Relaxed structures from a DFT study of Ru at the coincidence interface of Ir(111) with O-terminated α-quartz SiO2(0001)

They can include metastable forms and reference structures, such as a clean host or a free molecule. Learned potentials proposed many of the starting structures, and made any amorphous part.

A periodic cell (Ir77O48RuSi20), relaxed in r2SCAN with the first 25 atoms held:
146
Lattice="9.5154 2.3545 0 -6.7967 7.0634 0 0.8996 0.0481 23.8872" pbc="T T T"
Ir -0.681 1.996 0.01
Ir 1.991 2.03 0.013
Ir 4.711 2.02 0.024
Ir 7.373 2.006 0.012
Ir -2.09 4.313 0.049
Ir -0.788 6.667 0.036
Ir 4.712 6.738 0.035
Ir 0.621 4.396 0.058
Si 3.661 5.939 20.969
Si 1.976 1.242 21.064
Si 6.921 3.018 21.11
Si -1.114 5.531 21.125
O 3.867 4.544 21.793
O -5.101 6.904 21.824
O 6.925 4.425 21.892
O 2.847 6.952 21.947
O -1.066 4.178 21.991
O 1.692 2.418 22.22
O -1.355 6.789 22.16
O 6.952 1.861 22.285
Ir 4.201 4.455 23.779
Ir -5.232 6.776 23.821
Ir 6.935 4.45 23.862
Ir -2.529 6.747 23.866
Ir 2.864 6.812 23.873
Ir 3.338 1.255 2.141
Ir 4.69 3.61 2.12
Ir 7.423 3.608 2.12
Ir -4.816 5.97 2.14
Ir 0.627 5.969 2.128
Ir 1.991 8.318 2.121
Ir 0.627 1.233 2.195
Ir -0.734 3.588 2.204
Ir 2.006 3.607 2.186
Ir -2.107 5.93 2.213
Ir 6.041 5.94 2.176
Ir 3.328 5.958 2.155
Ir -0.736 8.303 2.231
Ir -2.103 2.805 4.37
Ir 0.628 2.806 4.404
Ir 3.339 2.803 4.38
Ir 6.056 2.804 4.393
Ir 8.779 2.808 4.373
Ir -3.458 5.17 4.393
Ir -0.739 5.156 4.387
Ir 1.984 5.161 4.393
Ir 4.692 5.152 4.391
Ir -4.824 7.508 4.376
Ir -2.095 7.517 4.413
Ir 0.626 7.514 4.388
Ir 3.341 7.503 4.406
Ir -0.743 2.02 6.627
Ir 1.984 2.018 6.618
Ir 4.698 2.026 6.62
Ir 7.413 2.027 6.625
Ir -2.095 4.366 6.633
Ir 0.624 4.379 6.616
Ir 3.347 4.376 6.621
Ir 6.05 4.38 6.599
Ir -6.178 6.727 6.604
Ir -3.449 6.726 6.63
Ir -0.733 6.745 6.606
Ir 1.976 6.721 6.621
Ir 4.704 6.732 6.611
Ir 0.617 1.249 8.785
Ir -0.763 3.582 8.83
Ir 4.683 3.569 8.836
Ir 7.423 3.581 8.824
Ir 6.086 5.939 8.839
Ir -4.827 5.951 8.772
Ir -2.104 5.952 8.849
Ir 1.978 8.259 8.847
Ir 3.327 1.234 8.885
Ir 1.966 3.594 8.893
Ir 0.641 5.931 8.86
Ir 3.336 5.897 8.887
Ir -0.742 8.266 8.868
Ir 8.773 2.758 10.945
Ir 1.908 0.506 10.973
Ir 3.336 2.818 11.024
Ir 6.089 2.793 10.956
Ir 0.558 2.857 10.989
Ir 4.763 5.127 10.985
Ir -3.494 5.246 10.969
Ir -0.773 5.189 10.965
Ru 1.999 5.153 11.015
Ir 3.382 7.493 10.963
Ir -2.089 7.525 11.057
Ir 0.632 7.499 11.051
Ir -2.093 2.864 11.264
O 0.353 0.258 12.68
O 4.863 7.607 12.715
O -0.586 2.711 12.81
O 5.957 5.229 12.802
O 1.955 5.153 12.928
O 3.333 2.814 12.973
O 0.71 7.486 13.024
O -2.124 7.592 13.025
Si -0.184 1.394 13.735
Si 1.021 6.118 13.835
Si 5.491 6.512 13.762
Si 4.314 1.877 13.858
O 5.614 2.74 14.295
O -0.321 5.308 14.254
O 8.146 3.147 14.626
O -2.856 4.876 14.599
O 1.042 1.823 14.662
O 4.383 5.906 14.735
O 3.579 1.436 15.23
O 1.836 6.464 15.188
Si 6.759 2.886 15.418
Si -1.453 5.112 15.383
Si 2.075 1.269 15.765
Si 3.207 5.909 15.831
O -5.011 6.785 16.121
O 6.777 1.558 16.331
O -1.225 3.776 16.272
O 6.539 4.161 16.401
O 3.005 4.41 16.385
O -1.422 6.371 16.402
O 3.592 6.881 17.049
O 1.867 2.138 17.102
Si 7.423 5.203 17.28
Si -0.644 7.485 17.298
Si 4.001 8.375 17.46
Si 2.433 3.551 17.633
O 0.607 6.857 18.118
O 2.75 9.164 18.085
O 6.409 6.059 18.192
O -1.057 2.104 18.251
O -1.73 8.102 18.331
O 1.219 4.335 18.352
O -4.351 5.962 18.577
O 3.64 3.253 18.653
Si 9.194 3.309 19.086
Si 1.222 5.757 19.13
Si -3.526 4.785 19.319
Si 4.447 2.081 19.405
O 2.754 5.955 19.615
O 0.985 1.54 19.828
O -2.217 5.467 19.961
O 8.226 2.737 20.229
O 5.643 2.808 20.184
O 3.483 1.346 20.481
O 0.326 5.751 20.458
O 5.122 6.469 20.5

A periodic cell (Ir77O48RuSi20), relaxed in r2SCAN with the first 25 atoms held:
146
Lattice="9.5154 2.3545 0 -6.7967 7.0634 0 0.8996 0.0481 23.8872" pbc="T T T"
Ir -0.681 1.996 0.01
Ir 1.991 2.03 0.013
Ir 4.711 2.02 0.024
Ir 7.373 2.006 0.012
Ir -2.09 4.313 0.049
Ir -0.788 6.667 0.036
Ir 4.712 6.738 0.035
Ir 0.621 4.396 0.058
Si 3.661 5.939 20.969
Si 1.976 1.242 21.064
Si 6.921 3.018 21.11
Si -1.114 5.531 21.125
O 3.867 4.544 21.793
O -5.101 6.904 21.824
O 6.925 4.425 21.892
O 2.847 6.952 21.947
O -1.066 4.178 21.991
O 1.692 2.418 22.22
O -1.355 6.789 22.16
O 6.952 1.861 22.285
Ir 4.201 4.455 23.779
Ir -5.232 6.776 23.821
Ir 6.935 4.45 23.862
Ir -2.529 6.747 23.866
Ir 2.864 6.812 23.873
Ir 3.337 1.255 2.139
Ir 4.689 3.611 2.12
Ir 7.424 3.609 2.12
Ir -4.816 5.97 2.139
Ir 0.628 5.969 2.128
Ir 1.991 8.318 2.121
Ir 0.627 1.233 2.195
Ir -0.735 3.591 2.206
Ir 2.004 3.606 2.188
Ir -2.107 5.932 2.212
Ir 6.041 5.941 2.176
Ir 3.328 5.958 2.154
Ir -0.737 8.305 2.231
Ir -2.104 2.805 4.371
Ir 0.63 2.807 4.4
Ir 3.341 2.803 4.382
Ir 6.055 2.805 4.396
Ir 8.778 2.808 4.374
Ir -3.458 5.171 4.394
Ir -0.741 5.157 4.384
Ir 1.983 5.163 4.39
Ir 4.694 5.153 4.392
Ir -4.823 7.509 4.377
Ir -2.095 7.519 4.415
Ir 0.624 7.517 4.388
Ir 3.341 7.505 4.406
Ir -0.741 2.025 6.621
Ir 1.983 2.024 6.624
Ir 4.698 2.027 6.623
Ir 7.412 2.032 6.629
Ir -2.097 4.368 6.632
Ir 0.623 4.381 6.613
Ir 3.343 4.38 6.614
Ir 6.05 4.38 6.603
Ir -6.18 6.731 6.604
Ir -3.449 6.729 6.629
Ir -0.729 6.74 6.603
Ir 1.976 6.726 6.621
Ir 4.7 6.73 6.618
Ir 0.611 1.248 8.783
Ir -0.764 3.584 8.824
Ir 7.412 3.58 8.849
Ir 0.625 5.942 8.84
Ir 6.089 5.941 8.837
Ir -4.826 5.955 8.772
Ir 1.975 8.264 8.847
Ir 3.326 1.235 8.884
Ir 1.968 3.586 8.882
Ir 4.696 3.564 8.855
Ir 3.344 5.905 8.876
Ir -2.103 5.958 8.851
Ir -0.743 8.284 8.889
Ir 8.771 2.759 10.947
Ir 1.911 0.502 10.974
Ir 3.339 2.812 11.019
Ru 6.086 2.792 10.954
Ir 0.554 2.85 10.988
Ir 4.766 5.132 10.978
Ir -3.49 5.24 10.97
Ir -0.773 5.191 10.964
Ir 2.002 5.153 11.019
Ir 0.623 7.512 11.05
Ir 3.381 7.505 10.963
Ir -2.091 7.532 11.052
Ir -2.097 2.852 11.252
O 0.355 0.255 12.68
O 4.878 7.595 12.716
O -0.588 2.708 12.808
O 5.959 5.205 12.793
O 3.363 2.825 12.968
O 1.98 5.157 12.96
O 0.709 7.493 13.024
O -2.117 7.595 13.02
Si -0.173 1.395 13.734
Si 1.027 6.129 13.839
Si 5.501 6.493 13.758
Si 4.327 1.878 13.857
O 5.641 2.732 14.278
O -0.312 5.313 14.258
O 1.06 1.826 14.649
O 8.166 3.148 14.638
O -2.842 4.854 14.593
O 4.39 5.897 14.734
O 3.592 1.448 15.232
O 1.842 6.48 15.192
Si 6.772 2.885 15.418
Si -1.446 5.108 15.383
Si 2.086 1.275 15.761
Si 3.213 5.915 15.829
O -4.999 6.791 16.12
O 6.776 1.558 16.332
O -1.214 3.775 16.276
O 6.542 4.162 16.394
O 3.002 4.418 16.387
O -1.425 6.37 16.4
O 3.606 6.886 17.045
O 1.867 2.144 17.097
Si 7.425 5.203 17.279
Si -0.646 7.483 17.297
Si 4.009 8.381 17.457
Si 2.433 3.555 17.633
O 0.606 6.856 18.116
O 2.754 9.167 18.08
O 6.408 6.062 18.187
O -1.061 2.102 18.254
O -1.732 8.101 18.33
O 1.218 4.335 18.356
O -4.346 5.966 18.578
O 3.642 3.254 18.651
Si 9.195 3.307 19.086
Si 1.221 5.758 19.131
Si -3.526 4.785 19.317
Si 4.447 2.082 19.404
O 2.754 5.957 19.614
O 0.986 1.539 19.827
O -2.215 5.465 19.959
O 8.226 2.734 20.229
O 5.645 2.808 20.181
O 3.483 1.348 20.48
O 0.326 5.753 20.46
O 5.122 6.468 20.497

A slab (Ir77O48RuSi20), relaxed in r2SCAN with the first 25 atoms held:
146
Lattice="9.5154 2.3545 0 -6.7967 7.0634 0 0 0 35.48" pbc="T T F"
Si 3.661 5.939 15.06
Si 1.976 1.242 15.155
Si 6.921 3.018 15.202
Si -1.114 5.531 15.216
O 3.867 4.544 15.885
O -5.101 6.904 15.916
O 6.925 4.425 15.984
O 2.847 6.952 16.038
O -1.066 4.178 16.082
O 1.692 2.418 16.311
O -1.355 6.789 16.251
O 6.952 1.861 16.377
Ir 4.201 4.455 17.87
Ir -5.232 6.776 17.913
Ir 0.219 2.044 17.989
Ir 2.89 2.078 17.992
Ir 5.61 2.068 18.002
Ir 8.272 2.054 17.991
Ir -3.903 4.432 18.013
Ir -1.19 4.361 18.028
Ir 1.52 4.444 18.036
Ir 6.935 4.45 17.953
Ir -2.529 6.747 17.958
Ir 0.112 6.715 18.015
Ir 2.864 6.812 17.964
O -1.039 1.632 6.495
O 3.728 2.915 6.497
O -4.228 4.858 6.525
O 0.683 6.338 6.506
O -1.4 2.828 7.511
O -4.851 6.008 7.457
O 0.128 7.459 7.519
O 3.144 3.932 7.602
Si -0.588 1.523 8.046
Si 4.141 2.725 8.051
Si -3.877 4.879 8.106
Si 0.964 6.186 8.092
O 0.941 1.607 8.486
O 5.607 3.058 8.576
O -2.444 5.326 8.643
O 2.398 6.425 8.74
O 3.525 1.542 8.957
O 0.176 5.122 9.007
O 8.184 2.905 9.086
O 4.991 6.157 9.125
Si 2.059 1.341 9.613
Si 6.705 2.78 9.722
Si -1.276 5.022 9.71
Si 3.528 6.044 9.82
O -4.832 6.916 10.244
O -1.456 3.534 10.307
O -0.257 8.36 10.316
O 3.299 4.566 10.436
O 1.865 2.394 10.823
O 6.533 3.852 10.928
O -1.367 6.075 10.932
O 3.448 7.107 11.03
Si -2.21 2.787 11.528
Si -5.528 6.186 11.52
Si -0.684 7.406 11.541
Si 2.51 3.678 11.553
O -6.774 7.063 12.049
O 1.282 4.5 12.216
O -3.247 3.759 12.279
O 0.669 7.039 12.351
O -1.776 8.105 12.488
O -1.097 2.328 12.594
O 3.567 3.219 12.679
O -4.46 6.011 12.725
Si -0.342 1.056 13.212
Si 1.255 5.793 13.199
Si -3.582 4.846 13.436
Si 4.417 2.132 13.511
O 2.784 5.936 13.696
O 1.009 1.568 13.916
O -2.246 5.496 14.062
O 8.232 2.719 14.316
O 5.637 2.868 14.254
O 0.323 5.648 14.499
O 3.488 1.397 14.611
O 5.119 6.503 14.637
Ir -1.187 1.298 20.097
Ir 4.238 1.305 20.116
Ir 5.588 3.657 20.106
Ir -3.913 6.014 20.117
Ir 1.524 6.015 20.11
Ir 4.231 6.008 20.134
Ir 2.893 8.371 20.095
Ir 1.533 1.28 20.176
Ir -2.567 3.63 20.154
Ir 0.166 3.637 20.183
Ir 2.902 3.656 20.164
Ir -1.207 5.982 20.19
Ir 0.159 8.353 20.215
Ir 0.166 0.498 22.35
Ir -1.202 2.848 22.352
Ir 6.96 2.848 22.384
Ir 1.529 2.85 22.384
Ir 4.239 2.852 22.351
Ir -2.559 5.213 22.374
Ir 0.161 5.2 22.362
Ir 2.89 5.21 22.366
Ir 5.597 5.2 22.374
Ir -3.918 7.552 22.361
Ir -1.19 7.563 22.394
Ir 1.526 7.558 22.358
Ir 4.24 7.554 22.382
Ir 0.165 2.065 24.597
Ir 2.885 2.067 24.604
Ir 5.609 2.064 24.613
Ir 8.313 2.067 24.605
Ir -3.916 4.42 24.602
Ir -1.196 4.42 24.601
Ir 1.524 4.421 24.598
Ir 4.243 4.418 24.601
Ir 6.962 4.418 24.597
Ir -5.275 6.774 24.594
Ir -2.556 6.776 24.601
Ir 0.166 6.785 24.605
Ir 2.881 6.777 24.595
Ir -1.201 1.274 26.8
Ir 1.518 1.282 26.807
Ir 4.255 1.282 26.798
Ir -2.558 3.635 26.8
Ir 0.167 3.642 26.8
Ir 2.886 3.633 26.809
Ir 5.607 3.628 26.803
Ir -3.912 5.992 26.808
Ir -1.186 6.003 26.804
Ir 1.519 6.005 26.792
Ir 4.236 5.994 26.817
Ru 0.166 8.346 26.837
Ir 2.87 8.348 26.797
Ir 0.164 0.5 28.973
Ir 6.96 2.845 28.971
Ir -1.195 2.853 28.968
Ir 1.525 2.857 28.977
Ir 4.246 2.85 28.972
Ir -2.554 5.213 28.972
Ir 0.167 5.205 28.971
Ir 2.883 5.205 28.973
Ir 5.61 5.21 28.973
Ir -3.914 7.56 28.971
Ir -1.184 7.564 28.969
Ir 1.519 7.569 28.968
Ir 4.242 7.559 28.975

A slab (Ir77O48RuSi20), relaxed in r2SCAN with the first 25 atoms held:
146
Lattice="9.5154 2.3545 0 -6.7967 7.0634 0 0 0 35.48" pbc="T T F"
Si 3.661 5.939 15.06
Si 1.976 1.242 15.155
Si 6.921 3.018 15.202
Si -1.114 5.531 15.216
O 3.867 4.544 15.885
O -5.101 6.904 15.916
O 6.925 4.425 15.984
O 2.847 6.952 16.038
O -1.066 4.178 16.082
O 1.692 2.418 16.311
O -1.355 6.789 16.251
O 6.952 1.861 16.377
Ir 4.201 4.455 17.87
Ir -5.232 6.776 17.913
Ir 0.219 2.044 17.989
Ir 2.89 2.078 17.992
Ir 5.61 2.068 18.002
Ir 8.272 2.054 17.991
Ir -3.903 4.432 18.013
Ir -1.19 4.361 18.028
Ir 1.52 4.444 18.036
Ir 6.935 4.45 17.953
Ir -2.529 6.747 17.958
Ir 0.112 6.715 18.015
Ir 2.864 6.812 17.964
O -1.038 1.634 6.498
O 3.728 2.916 6.5
O -4.226 4.859 6.526
O 0.684 6.332 6.506
O -1.4 2.83 7.514
O -4.85 6.009 7.456
O 0.13 7.455 7.516
O 3.144 3.933 7.604
Si -0.587 1.525 8.049
Si 4.141 2.726 8.053
Si -3.876 4.88 8.107
Si 0.966 6.183 8.092
O 0.942 1.607 8.489
O 5.608 3.058 8.577
O -2.443 5.327 8.645
O 2.399 6.425 8.74
O 3.526 1.543 8.959
O 0.177 5.121 9.009
O 8.185 2.905 9.088
O 4.991 6.159 9.127
Si 2.06 1.34 9.615
Si 6.706 2.78 9.724
Si -1.275 5.021 9.711
Si 3.528 6.044 9.821
O -4.83 6.916 10.245
O -1.456 3.533 10.307
O -0.257 8.359 10.316
O 3.301 4.566 10.437
O 1.866 2.394 10.825
O 6.533 3.851 10.93
O -1.366 6.074 10.934
O 3.448 7.107 11.031
Si -2.21 2.787 11.529
Si -5.528 6.185 11.52
Si -0.684 7.406 11.542
Si 2.51 3.679 11.553
O -6.774 7.064 12.049
O 1.282 4.502 12.215
O -3.247 3.759 12.279
O 0.669 7.041 12.353
O -1.777 8.106 12.487
O -1.097 2.329 12.595
O 3.567 3.22 12.681
O -4.461 6.011 12.725
Si -0.341 1.057 13.213
Si 1.255 5.794 13.199
Si -3.582 4.846 13.436
Si 4.417 2.132 13.512
O 2.784 5.936 13.696
O 1.009 1.569 13.916
O -2.246 5.496 14.062
O 8.233 2.719 14.317
O 5.637 2.868 14.254
O 0.323 5.648 14.499
O 3.489 1.396 14.611
O 5.119 6.504 14.637
Ir -1.187 1.298 20.098
Ir 4.237 1.305 20.116
Ir 5.588 3.658 20.106
Ir -3.913 6.014 20.117
Ir 1.524 6.015 20.112
Ir 4.23 6.007 20.135
Ir 2.894 8.371 20.096
Ir 1.532 1.28 20.175
Ir -2.566 3.629 20.155
Ir 0.166 3.637 20.182
Ir 2.901 3.654 20.163
Ir -1.207 5.981 20.189
Ir 0.158 8.354 20.214
Ir 0.164 0.498 22.356
Ir -1.201 2.848 22.354
Ir 1.528 2.849 22.383
Ir 6.96 2.849 22.384
Ir 4.241 2.85 22.355
Ir -2.56 5.212 22.375
Ir 0.16 5.202 22.367
Ir 2.891 5.21 22.363
Ir 5.598 5.2 22.376
Ir -3.919 7.553 22.36
Ir -1.192 7.562 22.393
Ir 1.527 7.556 22.354
Ir 4.24 7.554 22.379
Ir 0.164 2.067 24.601
Ir 2.883 2.068 24.604
Ir 5.602 2.068 24.608
Ir 8.32 2.068 24.593
Ir -3.919 4.421 24.597
Ir -1.197 4.416 24.605
Ir 1.526 4.421 24.592
Ir 4.244 4.42 24.601
Ir 6.963 4.421 24.601
Ir -5.275 6.775 24.594
Ir -2.558 6.773 24.602
Ir 0.166 6.774 24.6
Ir 2.883 6.775 24.593
Ir -1.196 1.291 26.822
Ir 1.525 1.282 26.813
Ir 4.243 1.281 26.8
Ir -2.551 3.638 26.825
Ir 0.158 3.633 26.823
Ir 2.881 3.639 26.81
Ir 5.6 3.639 26.809
Ir -3.918 5.989 26.808
Ir -1.192 5.992 26.808
Ir 1.526 5.994 26.791
Ir 4.241 5.992 26.817
Ir 0.167 8.347 26.819
Ir 2.882 8.349 26.796
Ir 0.163 0.502 28.974
Ru -1.193 2.848 28.951
Ir 1.521 2.853 28.98
Ir 4.251 2.85 28.976
Ir 6.957 2.864 28.979
Ir -2.547 5.215 28.976
Ir 0.166 5.202 28.972
Ir 2.872 5.207 28.978
Ir 5.612 5.208 28.977
Ir -3.914 7.568 28.979
Ir -1.198 7.553 28.98
Ir 1.533 7.569 28.976
Ir 4.243 7.553 28.981
